Relaxed structures: amorphous Hf68Al17Si15 oxynitride with 50% N

A learned potential made each cell by melting and quenching, and DFT then relaxed it at 0 K.

A cell of the glass, with its volume free (Al7Hf27N31O30Si6), relaxed in r2SCAN+rVV10:
101
Lattice="10.7413 0 0 0 10.7413 0 0 0 10.7413" pbc="T T T"
N 3.656 2.777 0.004
O 1.421 7.454 0.048
O 2.09 9.902 0.044
Hf 5.607 2.249 0.231
Si 1.703 5.783 0.305
Hf 10.013 7.074 0.281
Si 6.753 7.423 0.291
Hf 8.268 4.478 0.526
N 6.718 9.143 0.509
N 9.603 2.931 0.603
Hf 2.521 1.055 0.716
Si 8.926 1.442 0.971
N 3.299 5.715 0.994
N 4.666 0.554 1.223
N 5.677 6.515 1.241
N 8.166 6.937 1.229
O 7.343 1.731 1.329
N 0.406 5.579 1.436
Si 5.368 9.764 1.508
Hf 3.1 3.73 1.778
Hf 1.993 8.834 1.827
N 4.138 8.607 1.895
O 1.727 2.345 1.968
Si 4.181 6.853 2.109
O 10.501 8.284 2.119
O 9.333 0.31 2.169
Hf 8.27 9.048 2.166
N 4.987 3.219 2.433
O 8.011 4.43 2.538
O 6.486 10.183 2.702
N 1.808 10.562 2.836
Hf 7.018 6.188 3.01
Hf 5.925 1.43 3.083
N 2.38 7.218 3.147
Hf 0.513 6.461 3.295
N 7.651 7.956 3.626
Hf 10.658 0.311 3.717
N 4.847 6.188 3.655
O 2.813 4.021 3.905
Al 4.598 4.351 3.921
O 7.625 1.808 4.069
Hf 8.818 3.464 4.211
Al 2.836 0.044 4.321
N 4.565 0.622 4.446
N 10.623 4.736 4.509
N 10.377 2.056 4.582
Hf 3.569 7.461 4.949
N 7.965 5.407 4.979
N 10.139 7.303 4.958
Hf 1.327 3.285 5.115
N 9.828 10.002 5.216
O 7.3 10.069 5.255
N 5.391 3.732 5.376
O 2.286 1.286 5.543
Si 9.624 5.767 5.456
Hf 8.336 8.403 5.503
O 2.337 9.456 5.464
Al 5.643 10.329 5.574
O 4.946 8.728 5.7
Hf 8.362 0.913 5.939
O 1.965 6.806 5.924
Hf 4.404 2.114 6.023
O 8.494 2.975 6.224
Hf 6.331 5.229 6.336
Hf 0.514 8.448 6.429
O 4.42 6.298 6.543
N 6.124 1.165 6.56
O 6.979 7.222 6.776
N 2.081 3.795 6.925
O 9.718 5.438 7.072
Al 2.545 10.695 7.074
O 9.376 8.153 7.289
Al 8.944 3.899 7.629
Hf 2.542 5.757 7.678
Hf 5.17 7.981 7.809
O 3.541 9.342 7.837
O 8.77 0.344 7.852
N 3.715 1.273 7.909
O 7.403 4.741 7.919
N 0.979 10.122 7.9
O 1.1 7.339 8.115
Al 5.465 0.593 8.164
N 6.219 9.649 8.158
Hf 8.387 6.724 8.392
O 9.997 2.852 8.535
O 4.193 4.453 8.533
Hf 10.546 0.801 8.849
Hf 2.749 2.937 8.815
N 3.672 7.054 9.104
Hf 2.212 8.618 9.165
N 6.47 6.914 9.423
Hf 7.683 10.025 9.395
O 6.435 1.099 9.563
N 1.554 4.739 9.705
N 9.355 5.501 9.833
O 8.96 8.349 9.77
N 1.247 1.85 9.863
Al 0.123 3.494 10.039
Hf 4.841 5.606 10.078
O 9.234 0.408 10.435
O 6.44 4.079 10.537

A cell of the glass, with its volume free (Al7Hf28N31O32Si6), relaxed in r2SCAN+rVV10:
104
Lattice="10.9538 0 0 0 10.9538 0 0 0 10.9538" pbc="T T T"
Al 0.116 9.048 0.157
O 3.117 3.432 0.33
O 9.634 10.118 0.275
N 7.238 10.263 0.3
N 6.4 4.367 0.644
Al 1.393 3.004 0.707
O 9.618 4.83 0.771
Si 2.146 0.268 0.922
N 10.291 7.557 1.034
N 1.558 9.634 1.021
Hf 8.314 8.495 1.062
Hf 5.447 10.086 1.227
Hf 8.184 0.948 1.332
N 6.275 7.885 1.333
Hf 5.086 2.914 1.498
O 1.29 1.506 1.562
O 3.101 5.604 1.711
N 3.579 0.102 1.849
O 0.892 4.155 2.022
N 6.225 1.229 2.089
Hf 7.824 4.39 2.197
Hf 10.638 5.915 2.362
O 8.697 2.656 2.463
Si 2.871 6.623 2.928
O 3.826 7.96 2.982
Hf 2.078 9.3 3
N 8.708 5.977 3.12
N 1.27 7.251 3.123
O 8.237 8.624 3.082
O 8.571 0.277 3.255
N 3.79 2.843 3.31
N 6.388 3.622 3.444
Hf 6.211 7.985 3.373
O 5.593 9.881 3.361
Hf 4.359 0.563 3.685
Hf 2.012 3.828 3.655
N 0.433 10.252 3.663
O 5.547 6.215 3.994
Hf 7.496 1.805 4.083
Hf 9.599 9.765 4.249
Si 5.07 3.211 4.414
N 2.932 5.676 4.446
N 10.847 5.142 4.644
N 0.935 2.582 4.827
N 2.912 10.684 4.783
N 5.446 1.728 5.095
Si 4.49 5.879 5.13
Hf 8.901 6.568 5.082
Hf 1.009 0.527 5.214
O 9.075 2.781 5.173
Si 10.587 3.564 5.347
O 7.272 7.766 5.348
Hf 1.092 6.835 5.352
O 4.771 4.296 5.648
N 10.257 8.042 5.61
O 2.497 8.153 5.684
N 9.997 0.009 5.851
O 7.485 0.695 5.887
O 4.912 6.587 6.559
O 5.367 9.663 6.609
Hf 3.173 9.714 6.674
O 8.518 5.616 6.802
Hf 5.659 0.941 7.035
Hf 8.924 1.453 6.963
N 10.547 3.621 7.087
Hf 6.547 8.24 7.159
N 1.313 10.579 7.224
O 1.218 6.208 7.369
Hf 10.461 9.528 7.368
Si 9.128 4.388 7.647
O 8.051 3.193 7.833
Hf 4.956 4.776 7.788
O 1.998 2.493 7.889
N 5.318 2.786 7.952
O 8.172 9.185 7.97
N 3.987 0.387 8.088
N 9.927 0.375 8.51
O 7.183 0.914 8.454
Hf 1.253 4.371 8.481
N 2.937 8.555 8.61
Hf 0.859 1.178 8.817
Al 1.54 7.353 8.786
N 3.339 4.483 8.893
O 5.904 7.625 8.961
O 6.463 4.985 9.06
Hf 3.699 2.298 9.182
O 9.517 4.812 9.191
N 10.916 8.323 9.247
Al 3.278 10.267 9.404
Hf 8.297 10.582 9.49
Hf 6.807 2.963 9.601
Al 4.323 7.991 9.627
N 0.475 2.986 10.053
N 1.304 5.909 10.068
N 2.305 0.649 10.188
Hf 10.164 6.563 10.227
Al 9.74 3.484 10.528
O 4.266 6.509 10.542
O 8.152 7.1 10.453
O 4.459 9.524 10.506
O 5.247 2.038 10.564
N 8.462 2.162 10.608
Hf 6.313 6.284 10.736
Al 2.968 5.299 10.829

A cell of the glass, with its volume free (Al6Hf27N30O30Si6), relaxed in r2SCAN+rVV10:
99
Lattice="10.6585 0 0 0 10.6585 0 0 0 10.6585" pbc="T T T"
O 0.676 8.325 0.037
O 5.322 2.368 0.08
N 3.754 7.501 0.099
N 8.459 9.621 0.23
Hf 5.867 6.741 0.287
Al 9.372 0.538 0.381
N 7.23 4.921 0.437
N 4.429 4.973 0.365
O 8.379 2.022 0.853
N 0.382 0.615 1.105
Si 0.655 3.914 1.243
Hf 1.732 9.759 1.233
Al 0.478 6.993 1.284
N 9.335 7.072 1.296
N 1.34 5.409 1.474
Hf 5.259 0.192 1.652
Hf 5.259 3.562 1.843
O 9.588 4.026 1.811
Hf 3.225 6.219 1.881
Al 8.049 8.808 1.855
N 6.711 7.377 2.08
Hf 8.102 5.782 2.234
O 3.732 9.759 2.182
O 1.399 2.899 2.324
Si 8.518 2.73 2.353
O 1.528 7.83 2.435
O 7.21 3.649 2.748
O 6.827 10.134 2.655
N 4.771 1.851 2.759
O 3.754 4.453 2.914
Hf 0.457 1.208 3.116
O 9.224 9.339 3.094
N 1.45 10.171 3.421
N 9.144 1.725 3.522
N 3.992 7.161 3.538
Hf 2.191 3.668 4.072
Hf 0.273 8.648 4.076
Hf 3.247 9.176 4.146
Hf 6.014 7.477 4.186
O 10.617 4.267 4.287
O 7.718 6.149 4.251
Hf 8.198 10.626 4.532
Al 4.699 1.653 4.558
O 1.922 5.525 4.904
N 1.23 2.039 4.973
O 10.128 6.857 4.955
N 3.807 0.217 5.226
O 6.285 1.18 5.295
Si 0.294 5.496 5.311
O 3.775 3.03 5.375
O 5.491 5.778 5.395
N 7.2 8.955 5.359
N 1.868 8.163 5.525
N 4.631 8.352 5.567
N 9.861 9.612 5.563
Al 7.159 5.29 5.694
Hf 3.567 6.622 5.711
Hf 10.069 2.855 5.847
O 7.961 3.795 5.937
N 8.78 1.262 6.226
Hf 8.858 8.02 6.286
Hf 5.47 9.99 6.368
Hf 2.282 0.919 6.568
N 10.622 4.798 6.811
Hf 7.083 2.209 7.013
O 7.534 6.485 7.039
Al 3.724 3.484 7.145
O 3.34 5.188 7.236
Si 1.448 8.393 7.192
Hf 9.919 0.09 7.422
O 0.375 1.886 7.452
N 1.257 10.063 7.546
N 0.061 7.468 7.767
O 3.964 10.402 7.788
N 5.33 3.037 7.874
O 2.818 7.755 8.04
O 5.822 8.508 7.958
N 6.501 0.539 8.051
O 8.744 9.116 8.088
N 2.837 2.171 8.173
Si 0.169 5.786 8.173
Si 6.53 7.034 8.241
O 7.82 3.262 8.812
N 5.441 5.908 8.784
Hf 4.659 1.277 9.021
O 1.45 5.511 9.118
O 9.571 5.707 9.302
Hf 3.332 5.984 9.254
Hf 7.008 9.689 9.347
O 9.856 0.761 9.361
Hf 3.637 9.194 9.444
Hf 1.155 1.526 9.512
Hf 5.97 4.057 9.558
N 7.345 7.512 9.665
Hf 9.455 7.897 9.823
N 2.639 0.112 10.25
Hf 8.989 3.948 10.212
N 5.305 10.151 10.336
N 0.327 3.24 10.4

A cell of the glass, with its volume free (Al7Hf27N31O30Si6), relaxed in r2SCAN+rVV10:
101
Lattice="10.7955 0 0 0 10.7955 0 0 0 10.7955" pbc="T T T"
O 2.67 9.116 0.145
N 5.602 9.021 0.161
O 9.941 1.566 0.272
Si 1.517 10.276 0.319
Hf 5.586 6.912 0.409
N 2.658 0.884 0.488
Hf 2.332 4.417 0.503
Hf 8.001 1.149 0.845
O 6.735 2.68 1.062
O 10.103 7.163 1.137
N 6.444 5.217 1.256
Hf 2.724 7.419 1.281
O 4.062 3.197 1.38
Hf 9.193 9.032 1.59
N 7.516 7.707 1.657
N 0.481 10.166 1.675
Si 3.077 1.932 1.811
Al 6.347 9.161 1.896
O 1.871 5.771 2.002
Hf 8.416 5.85 1.96
Hf 0.176 1.485 2.102
N 4.533 7.372 2.187
N 7.66 10.402 2.306
N 1.765 2.832 2.413
Hf 5.824 3.761 2.471
N 9.047 1.872 2.667
O 10.072 4.659 2.785
O 3.655 1.163 3.202
O 2.622 8.724 3.215
O 5.136 9.688 3.208
O 7.665 4.289 3.264
Si 4.181 8.262 3.572
Al 7.924 0.763 3.705
Hf 0.969 5.161 3.688
O 9.922 8.991 3.723
N 6.179 1.494 3.994
Hf 0.999 9.7 3.984
Si 4.899 0.363 4.086
N 0.777 0.91 4.133
O 8.558 6.572 4.086
Hf 9.238 3.277 4.195
O 5.429 4.824 4.205
O 2.813 4.497 4.288
O 0.628 6.885 4.529
Hf 2.319 2.479 4.613
Al 9.83 7.551 4.757
N 0.331 3.603 5.091
Hf 7.095 5.638 5.091
N 4.429 7.535 5.058
N 8.773 1.298 5.294
N 4.296 10.46 5.507
Hf 3.989 5.524 5.609
O 4.192 2.607 5.655
O 7.995 3.974 5.732
Hf 6.285 2.727 5.759
O 7.1 9.598 5.914
Hf 10.728 0.893 6.203
N 1.083 9.887 6.185
O 9.624 7.868 6.47
Al 7.852 0.294 6.558
N 1.888 1.87 6.63
N 6.924 7.004 6.585
Hf 5.291 8.661 6.631
N 5.518 4.527 6.793
Hf 2.936 10.787 6.933
N 2.599 4.864 6.994
Al 8.022 8.441 7.036
Hf 0.836 3.803 7.069
N 6.601 1.459 7.272
N 9.308 10.344 7.487
O 4.418 6.846 7.701
Hf 3.999 3.161 7.765
Al 5.992 6.005 7.8
Hf 0.157 8.707 7.832
O 1.736 7.644 8.048
O 4.084 9.489 8.116
O 10.37 4.777 8.214
N 10.745 2.083 8.254
O 6.898 8.864 8.351
N 3.622 1.204 8.586
Hf 2.73 6.118 8.707
Si 6.598 1.807 8.923
O 5.63 3.154 9.181
Hf 9.755 0.444 9.278
N 2.753 3.809 9.293
O 9.97 7.588 9.28
Hf 1.825 1.848 9.391
N 8.112 2.407 9.547
O 6.387 5.906 9.483
N 0.879 10.479 9.507
Hf 9.935 3.498 9.669
Al 7.001 9.638 9.899
Hf 4.271 10.45 9.922
N 6.175 0.539 9.963
O 1 5.926 10.296
Hf 7.033 4.189 10.368
Si 10.214 6.444 10.409
N 8.651 10.052 10.615
N 9.002 5.148 10.701
N 3.627 6.213 10.679
O 0.827 3.194 10.767

A cell of the glass, with its volume free (Al7Hf28N31O32Si6), relaxed in r2SCAN+rVV10:
104
Lattice="10.9045 0 0 0 10.9045 0 0 0 10.9045" pbc="T T T"
Hf 6.631 6.937 0.012
Al 5.801 3.255 0.094
N 0.412 7.198 0.44
N 3.392 8.733 0.424
O 7.242 2.17 0.458
Hf 1.294 9.018 0.543
Hf 8.983 3.094 0.831
N 10.778 10.491 0.84
Hf 6.584 0.114 0.901
Hf 1.726 4.855 0.927
O 8.388 7.246 1.027
Hf 0.834 1.404 1.218
N 4.82 6.728 1.174
N 6.234 8.889 1.248
N 4.8 0.93 1.271
O 2.249 2.993 1.479
Si 4.615 8.52 1.624
N 5.181 3.758 1.815
N 10.855 4.911 1.869
Si 4.636 5.373 2.218
O 7.984 4.128 2.328
O 7.984 10.731 2.372
N 2.154 0.497 2.494
N 10.142 2.14 2.451
O 2.996 5.458 2.507
Hf 10.796 6.957 2.528
Hf 3.66 1.886 2.649
O 1.219 8.529 2.689
Hf 7.781 8.692 2.681
Si 6.51 3.956 3.012
O 4.197 8.847 3.12
O 5.852 5.488 3.388
Hf 9.414 0.61 3.639
Hf 10.291 3.947 3.584
Al 1.757 10.016 3.592
N 9.224 7.579 3.68
O 6.586 7.843 4.034
O 0.461 5.954 4.237
O 0.044 10.378 4.184
O 4.343 1.248 4.43
N 6.614 3.049 4.407
O 3.707 3.735 4.417
Al 4.891 7.999 4.5
Hf 2.427 5.252 4.661
O 8.296 9.898 4.699
N 0.79 3.424 4.945
N 8.906 4.764 5.008
Hf 7.833 6.508 5.094
N 3.613 6.849 5.084
O 2.634 9.924 5.116
Hf 10.024 8.819 5.259
N 9.233 1.478 5.506
Hf 4.971 2.892 5.71
Hf 8.013 3.135 5.926
O 4.927 9.018 5.939
Hf 4.234 0.025 6.05
O 0.859 8.293 6.115
Hf 0.292 2.107 6.368
Hf 10.533 5.378 6.386
Hf 2.869 8.251 6.397
N 6.104 1.01 6.511
O 1.637 5.637 6.471
N 9.243 7.167 6.479
Hf 7.882 10.815 6.551
O 6.683 6.534 6.8
O 3.596 1.86 6.919
O 9.723 9.774 7.031
O 9.769 3.508 7.235
N 6.525 3.589 7.292
O 1.204 0.61 7.42
O 1.274 3.307 7.735
Al 7.969 7.656 7.868
N 6.988 9.255 7.942
N 3.477 9.912 7.865
N 3.895 4.638 7.982
Hf 0.143 8.195 8.058
Al 6.37 1.944 8.22
O 2.189 7.545 8.228
Hf 5.825 5.295 8.284
N 7.992 0.924 8.467
Hf 2.099 5.557 8.466
N 10.821 5.912 8.487
Hf 3.118 2.729 8.62
Al 5.101 9.172 8.618
Si 2.092 10.725 8.61
O 9.364 8.213 9.129
Hf 10.577 3.634 9.159
O 7.641 6.509 9.207
Si 7.242 10.444 9.163
N 0.872 9.695 9.327
N 5.073 7.449 9.404
N 5.042 2.372 9.552
N 2.582 0.966 9.807
N 5.672 10.557 9.827
Hf 10.044 10.888 9.921
O 1.579 4.025 9.971
Hf 9.665 6.499 10.285
Al 4.313 0.814 10.387
N 10.368 1.974 10.404
N 9.224 4.514 10.363
O 6.102 4.911 10.352
O 2.821 6.059 10.435
O 8.177 10.215 10.511
Si 3.873 7.259 10.594

A cell of the glass, with its volume free (Al7Hf27N31O30Si6), relaxed in r2SCAN+rVV10:
101
Lattice="10.7674 0 0 0 10.7674 0 0 0 10.7674" pbc="T T T"
Hf 8.274 4.58 0.041
N 4.716 0.978 0.109
Hf 9.938 7.496 0.266
O 7.57 1.319 0.361
Hf 5.214 7.784 0.461
Hf 0.742 2.714 0.851
O 4.216 5.126 0.981
Hf 2.406 6.312 0.995
O 2.744 10.516 0.961
O 1.563 4.485 1.339
O 8.968 5.962 1.321
Hf 0.904 9.882 1.257
O 10.73 0.874 1.379
N 6.414 9.385 1.383
O 1.052 7.766 1.599
Si 7.52 1.83 1.911
Hf 5.779 4.153 2.033
Hf 4.109 1.277 2.124
N 8.1 3.475 2.056
N 4.01 7.731 2.114
N 9.406 8.417 2.072
O 2.323 2.149 2.385
Al 8.039 9.589 2.415
N 5.975 2.06 2.572
N 6.251 6.019 2.828
N 8.386 0.609 2.89
N 10.749 3.046 3.018
Hf 8.085 6.827 3.008
O 2.189 6.07 3.246
Hf 5.279 8.977 3.215
N 0.737 9.96 3.339
Si 9.164 3.604 3.392
Hf 2.041 3.97 3.363
Hf 10.505 0.985 3.51
N 4.209 4.06 3.461
Hf 4.237 6.215 3.623
Hf 0.577 8.014 3.59
N 4.304 10.68 3.596
O 9.171 5.203 3.915
N 7.301 8.706 3.868
Al 7.66 1.088 4.523
N 8.846 2.561 4.802
N 4.579 7.878 4.848
N 9.831 7.672 5.004
Si 4.503 0.663 5.083
O 3.885 2.132 5.238
Al 4.782 3.629 5.239
O 1.389 4.187 5.233
O 1.609 8.16 5.379
O 6.127 0.784 5.469
O 0.676 1.229 5.473
Al 9.18 6.068 5.478
O 4.464 5.311 5.698
Al 3.223 8.64 5.759
Hf 8.027 8.762 5.799
O 8.374 0.039 5.867
Hf 10.697 3.123 5.915
N 7.409 6.419 5.878
N 3.648 10.42 6.196
O 6.304 3.314 6.284
Hf 5.372 6.887 6.522
Al 0.156 8.078 6.567
O 9.641 4.946 6.702
Hf 1.927 0.504 6.951
O 6.418 8.692 7.113
Hf 7.425 4.721 7.162
Hf 7.449 1.434 7.26
O 3.688 8.036 7.417
O 0.784 9.615 7.408
N 9.197 8.328 7.516
O 2.622 2.194 7.555
O 0.921 6.886 7.699
N 0.085 3.066 7.908
Hf 4.817 9.937 7.998
N 6.061 5.81 8.173
O 8.102 3.155 8.329
N 9.115 0.899 8.546
N 6.091 0.787 8.565
Hf 0.173 5.184 8.646
Hf 7.639 7.473 8.803
Hf 9.877 9.785 8.778
Si 9.623 2.492 8.896
N 3.012 10.26 8.939
Si 2.668 2.99 8.956
Hf 2.087 8.07 9.005
O 4.332 3.24 9.105
O 2.158 4.519 9.052
N 9.014 6.002 9.319
O 5.675 8.908 9.537
Hf 4.887 5.132 9.78
Al 5.637 2.212 9.899
N 3.538 7.086 10.101
N 8.44 8.919 10.082
N 0.505 9.068 10.123
N 2.124 1.933 10.195
Si 3.152 0.524 10.304
O 0.856 6.41 10.261
N 9.933 3.365 10.351
Hf 6.91 10.341 10.404
N 6.31 3.796 10.648
O 6.535 6.462 10.586
